Relaxed structures: C2/m Ni3Sn4(20-1) on Pnma SnS(100)

2 cells of Ni3Sn4(20-1) on 3 of SnS(100), with [010] along [010]; the film is strained by −1.9% and −3.5% in the plane and +2.3% along its normal. The learned potential PET-MAD placed the film on the substrate, for up to three pairs of terminations. DFT then relaxed up to 6 Å on each side of the interface, with the rest of the substrate held and the rest of the film rigid, and the same atoms of each slab alone.

The strained slab of C2/m Ni3Sn4(20-1) alone (18 Ni and 24 Sn atoms), relaxed in r2SCAN+rVV10:
42
Lattice="3.9622 0 0 0 13.2777 0 0 0 25.6" pbc="T T F"
Sn 2.943 2.816 6.662
Sn 0.962 9.454 6.662
Ni 2.944 5.2 7.305
Sn 0.962 6.498 7.273
Ni 0.963 11.839 7.305
Sn 2.944 13.136 7.27
Ni 0.962 1.345 7.405
Ni 2.943 7.984 7.406
Ni 0.963 3.829 7.993
Ni 2.944 10.468 7.993
Sn 2.944 4.414 9.633
Sn 0.963 11.054 9.632
Sn 0.963 1.998 9.808
Sn 2.944 8.637 9.808
Sn 0.962 6.632 11.201
Sn 2.943 13.271 11.201
Ni 2.944 2.593 11.507
Ni 0.963 9.232 11.507
Ni 2.943 5.199 11.984
Ni 0.962 11.838 11.984
Ni 0.963 1.196 12.447
Ni 2.944 7.835 12.447
Sn 0.963 3.795 12.767
Sn 2.944 10.434 12.767
Sn 2.944 1.698 14.086
Sn 0.963 8.337 14.086
Sn 2.942 6.04 14.359
Sn 0.961 12.679 14.359
Sn 0.962 3.946 15.813
Sn 2.943 10.584 15.813
Ni 0.961 6.563 15.97
Ni 2.943 13.202 15.97
Ni 2.943 2.499 16.461
Ni 0.961 9.138 16.461
Ni 2.943 5.15 16.9
Ni 0.962 11.789 16.9
Sn 0.96 1.097 17.316
Sn 2.941 7.736 17.316
Sn 0.962 5.701 18.657
Sn 2.943 12.34 18.657
Sn 2.944 3.3 18.879
Sn 0.963 9.939 18.879

The interface (18 Ni, 24 S and 48 Sn atoms), relaxed in r2SCAN+rVV10:
90
Lattice="3.9622 0 0 0 13.2777 0 0 0 50.4" pbc="T T F"
Sn 2.967 3.968 7.601
Sn 2.967 8.394 7.601
Sn 2.967 12.82 7.601
S 0.986 2.235 7.965
S 0.986 6.661 7.965
S 0.986 11.087 7.965
S 2.965 0.009 10.166
S 2.965 4.435 10.166
S 2.965 8.861 10.166
Sn 0.98 1.739 10.514
Sn 0.98 6.165 10.514
Sn 0.98 10.591 10.514
Sn 2.972 2.769 13.212
Sn 2.972 7.195 13.212
Sn 2.972 11.621 13.212
S 0.991 0.069 13.559
S 0.991 4.495 13.559
S 0.991 8.921 13.559
S 2.972 2.282 15.802
S 2.972 6.708 15.802
S 2.972 11.134 15.802
Sn 0.991 0.557 16.149
Sn 0.991 4.983 16.149
Sn 0.991 9.408 16.149
Sn 2.972 3.869 18.794
Sn 2.972 8.295 18.794
Sn 2.972 12.721 18.794
S 0.991 2.144 19.14
S 0.991 6.57 19.14
S 0.991 10.995 19.14
S 2.972 4.356 21.384
S 2.972 8.782 21.384
S 2.972 13.208 21.384
Sn 0.991 1.656 21.73
Sn 0.991 6.082 21.73
Sn 0.991 10.508 21.73
Sn 2.975 11.677 24.348
Sn 2.975 2.75 24.388
Sn 2.974 7.143 24.386
S 0.994 0.108 24.727
S 0.993 8.883 24.655
S 0.994 4.477 24.832
S 2.977 2.263 26.926
S 2.977 11.186 26.92
S 2.974 6.711 27.016
Sn 0.997 9.406 27.217
Sn 0.995 0.546 27.366
Sn 0.993 4.993 27.378
Sn 1.005 2.703 29.876
Sn 2.985 9.3 29.925
Sn 2.986 5.389 30.977
Sn 1.005 12.029 31
Ni 2.986 2.849 31.501
Ni 1.005 9.481 31.525
Ni 2.986 0.229 31.778
Ni 1.005 6.869 31.776
Ni 1.005 4.305 32.323
Ni 2.986 10.939 32.331
Sn 1.005 1.616 32.636
Sn 2.986 8.241 32.659
Sn 2.986 3.783 33.967
Sn 1.005 10.425 33.975
Sn 1.005 6.048 34.206
Sn 2.986 12.695 34.207
Sn 1.005 1.529 35.581
Sn 2.986 8.168 35.581
Ni 2.986 5.566 35.895
Ni 1.005 12.205 35.895
Ni 2.986 2.928 36.361
Ni 1.005 9.567 36.361
Ni 2.987 0.292 36.824
Ni 1.006 6.931 36.824
Sn 1.006 4.332 37.144
Sn 2.987 10.971 37.144
Sn 2.987 6.435 38.491
Sn 1.006 13.074 38.491
Sn 2.986 2.088 38.723
Sn 1.004 8.727 38.723
Sn 1.003 4.246 40.15
Sn 2.984 10.884 40.15
Ni 1.005 1.559 40.329
Ni 2.986 8.198 40.329
Ni 2.983 5.636 40.906
Ni 1.002 12.275 40.906
Ni 2.986 2.993 41.174
Ni 1.005 9.632 41.174
Sn 2.984 0.446 41.69
Sn 1.003 7.085 41.69
Sn 1.007 2.78 42.855
Sn 2.988 9.418 42.855

The strained slab of C2/m Ni3Sn4(20-1) alone (18 Ni and 24 Sn atoms), relaxed in r2SCAN+rVV10:
42
Lattice="3.9622 0 0 0 13.2777 0 0 0 26.88" pbc="T T F"
Sn 1.007 2.874 6.92
Sn 2.988 9.514 6.92
Sn 2.988 5.413 8.097
Sn 1.007 12.052 8.097
Ni 2.988 2.875 8.585
Ni 1.007 9.514 8.584
Ni 2.988 0.244 8.871
Ni 1.007 6.883 8.871
Ni 1.007 4.327 9.423
Ni 2.988 10.966 9.423
Sn 1.007 1.649 9.66
Sn 2.988 8.288 9.659
Sn 2.988 3.788 11.055
Sn 1.007 10.427 11.055
Sn 1.007 6.072 11.292
Sn 2.988 12.711 11.292
Sn 1.006 1.54 12.656
Sn 2.987 8.178 12.656
Ni 2.988 5.577 12.97
Ni 1.007 12.216 12.97
Ni 2.988 2.939 13.436
Ni 1.007 9.578 13.436
Ni 2.989 0.303 13.899
Ni 1.008 6.942 13.899
Sn 1.008 4.343 14.219
Sn 2.989 10.982 14.219
Sn 2.989 6.446 15.566
Sn 1.008 13.085 15.566
Sn 2.987 2.099 15.798
Sn 1.006 8.737 15.798
Sn 1.005 4.256 17.226
Sn 2.986 10.895 17.226
Ni 1.006 1.57 17.405
Ni 2.987 8.209 17.405
Ni 2.985 5.647 17.981
Ni 1.004 12.286 17.981
Ni 2.987 3.003 18.249
Ni 1.006 9.642 18.249
Sn 2.986 0.457 18.765
Sn 1.005 7.096 18.765
Sn 1.008 2.79 19.93
Sn 2.99 9.429 19.93

The interface (18 Ni, 24 S and 48 Sn atoms), relaxed in r2SCAN+rVV10:
90
Lattice="3.9622 0 0 0 13.2777 0 0 0 48" pbc="T T F"
Sn 2.967 3.968 6.625
Sn 2.967 8.394 6.625
Sn 2.967 12.82 6.625
S 0.986 2.235 6.989
S 0.986 6.661 6.989
S 0.986 11.087 6.989
S 2.965 0.009 9.19
S 2.965 4.435 9.19
S 2.965 8.861 9.19
Sn 0.98 1.739 9.538
Sn 0.98 6.165 9.538
Sn 0.98 10.591 9.538
Sn 2.972 2.769 12.236
Sn 2.972 7.195 12.236
Sn 2.972 11.621 12.236
S 0.991 0.069 12.582
S 0.991 4.495 12.582
S 0.991 8.921 12.582
S 2.972 2.282 14.826
S 2.972 6.708 14.826
S 2.972 11.134 14.826
Sn 0.991 0.557 15.172
Sn 0.991 4.983 15.172
Sn 0.991 9.408 15.172
Sn 2.972 3.869 17.818
Sn 2.972 8.295 17.818
Sn 2.972 12.721 17.818
S 0.991 2.144 18.164
S 0.991 6.57 18.164
S 0.991 10.995 18.164
S 2.972 4.356 20.408
S 2.972 8.782 20.408
S 2.972 13.208 20.408
Sn 0.991 1.656 20.754
Sn 0.991 6.082 20.754
Sn 0.991 10.508 20.754
Sn 2.976 2.744 23.383
Sn 2.976 7.2 23.37
Sn 2.975 11.565 23.484
S 0.996 4.472 23.73
S 0.994 0.026 23.797
S 0.995 8.92 23.768
S 2.981 6.674 25.933
S 2.977 2.295 25.96
S 2.976 11.064 26.071
Sn 0.998 4.945 26.314
Sn 0.998 0.555 26.353
Sn 0.995 9.31 26.402
Sn 3.005 0.07 29.216
Sn 1.029 6.724 29.241
Sn 3.01 4.232 29.418
Sn 1.028 10.898 29.445
Sn 1.029 2.217 30.763
Sn 3.01 8.851 30.78
Ni 1.029 4.823 31.166
Ni 3.01 11.469 31.174
Ni 3.011 0.841 31.681
Ni 1.029 7.481 31.697
Ni 3.011 3.388 32.14
Ni 1.03 10.034 32.131
Sn 3.01 6.003 32.288
Sn 1.03 12.651 32.314
Sn 1.03 3.914 33.765
Sn 3.012 10.555 33.768
Sn 3.012 1.635 34.061
Sn 1.031 8.273 34.067
Sn 3.012 6.161 35.375
Sn 1.031 12.8 35.375
Ni 1.032 2.124 35.689
Ni 3.013 8.763 35.689
Ni 1.031 4.762 36.155
Ni 3.012 11.401 36.155
Ni 3.013 0.759 36.618
Ni 1.032 7.398 36.618
Sn 3.012 3.35 36.993
Sn 1.031 9.988 36.993
Sn 1.032 1.284 38.287
Sn 3.013 7.923 38.287
Sn 1.029 5.598 38.483
Sn 3.01 12.237 38.483
Ni 3.01 6.132 40.13
Ni 1.029 12.771 40.13
Sn 3.011 3.445 40.154
Sn 1.03 10.084 40.154
Ni 1.03 1.998 40.698
Ni 3.011 8.637 40.698
Ni 1.029 4.72 40.818
Ni 3.01 11.359 40.818
Sn 3.012 0.531 41.426
Sn 1.03 7.17 41.426

The strained slab of C2/m Ni3Sn4(20-1) alone (18 Ni and 24 Sn atoms), relaxed in r2SCAN+rVV10:
42
Lattice="3.9622 0 0 0 13.2777 0 0 0 25.6" pbc="T T F"
Sn 3.03 0.009 6.671
Sn 1.048 6.647 6.672
Sn 3.03 4.162 6.867
Sn 1.048 10.8 6.866
Sn 1.049 2.148 8.247
Sn 3.03 8.787 8.247
Ni 1.048 4.75 8.624
Ni 3.029 11.389 8.623
Ni 3.03 0.768 9.141
Ni 1.048 7.406 9.141
Ni 3.03 3.322 9.598
Ni 1.048 9.961 9.599
Sn 3.03 5.932 9.729
Sn 1.048 12.571 9.728
Sn 1.048 3.85 11.224
Sn 3.03 10.488 11.224
Sn 3.03 1.563 11.518
Sn 1.049 8.202 11.518
Sn 3.029 6.096 12.828
Sn 1.048 12.735 12.828
Ni 1.049 2.058 13.143
Ni 3.03 8.697 13.143
Ni 1.049 4.697 13.608
Ni 3.03 11.336 13.608
Ni 3.031 0.694 14.072
Ni 1.05 7.332 14.072
Sn 3.03 3.284 14.446
Sn 1.049 9.923 14.446
Sn 1.049 1.219 15.741
Sn 3.031 7.857 15.741
Sn 1.047 5.533 15.936
Sn 3.028 12.171 15.936
Sn 3.029 3.38 17.608
Ni 3.027 6.067 17.584
Sn 1.047 10.018 17.608
Ni 1.046 12.706 17.584
Ni 1.047 1.933 18.152
Ni 3.028 8.572 18.152
Ni 1.046 4.654 18.272
Ni 3.027 11.293 18.272
Sn 3.029 0.466 18.88
Sn 1.048 7.105 18.88
